Relaxed structures: P-3m1 Ta2C(0001) on P-3m1 La2O3(0001)

7 cells of Ta2C(0001) on 4 of La2O3(0001), with [1-540] along [11-20]; the film is strained by −4.4% and −4.4% in the plane and +3.2% along its normal. The learned potential PET-MAD placed the film on the substrate, for up to three pairs of terminations. DFT then relaxed up to 6 Å on each side of the interface, with the rest of the substrate held and the rest of the film rigid, and the same atoms of each slab alone.

The strained slab of P-3m1 Ta2C(0001) alone (21 C and 42 Ta atoms), relaxed in r2SCAN+rVV10:
63
Lattice="7.8482 0 0 -3.9241 6.7967 0 0 0 25.92" pbc="T T F"
Ta 4.487 0.64 6.623
Ta -0.558 1.611 6.623
Ta 2.245 2.581 6.623
Ta 5.048 3.552 6.623
Ta 0.003 4.523 6.623
Ta 2.806 5.495 6.623
Ta -2.24 6.465 6.623
C 2.805 0.964 7.896
C 5.608 1.935 7.896
C 0.562 2.906 7.896
C 3.365 3.877 7.896
C -1.68 4.848 7.896
C 1.123 5.818 7.896
C 3.926 6.789 7.896
Ta 6.168 0.317 9.179
Ta 1.122 1.288 9.179
Ta 3.925 2.259 9.179
Ta -1.12 3.23 9.179
Ta 1.683 4.201 9.179
Ta 4.486 5.172 9.179
Ta -0.559 6.143 9.179
Ta 4.487 0.643 11.657
Ta -0.558 1.614 11.657
Ta 2.245 2.585 11.657
Ta 5.048 3.556 11.657
Ta 0.002 4.527 11.657
Ta 2.805 5.498 11.657
Ta -2.24 6.469 11.657
C 2.806 0.967 12.961
C 5.609 1.938 12.961
C 0.564 2.909 12.961
C 3.367 3.88 12.961
C -1.679 4.851 12.961
C 1.124 5.822 12.961
C -3.921 6.793 12.961
Ta 6.17 0.319 14.263
Ta 1.125 1.29 14.263
Ta 3.928 2.261 14.263
Ta -1.117 3.232 14.263
Ta 1.686 4.203 14.263
Ta 4.489 5.174 14.263
Ta -0.557 6.145 14.263
Ta 4.488 0.647 16.736
Ta -0.557 1.618 16.736
Ta 2.246 2.589 16.736
Ta 5.049 3.56 16.736
Ta 0.004 4.531 16.736
Ta 2.807 5.502 16.736
Ta -2.239 6.473 16.736
C 0.004 0 18.051
C 2.807 0.971 18.051
C 5.61 1.942 18.051
C 0.565 2.913 18.051
C 3.368 3.884 18.051
C -1.678 4.855 18.051
C 1.125 5.826 18.051
Ta 6.17 0.323 19.359
Ta 1.125 1.294 19.359
Ta 3.928 2.265 19.359
Ta -1.118 3.236 19.359
Ta 1.685 4.207 19.359
Ta 4.488 5.178 19.359
Ta -0.557 6.149 19.359
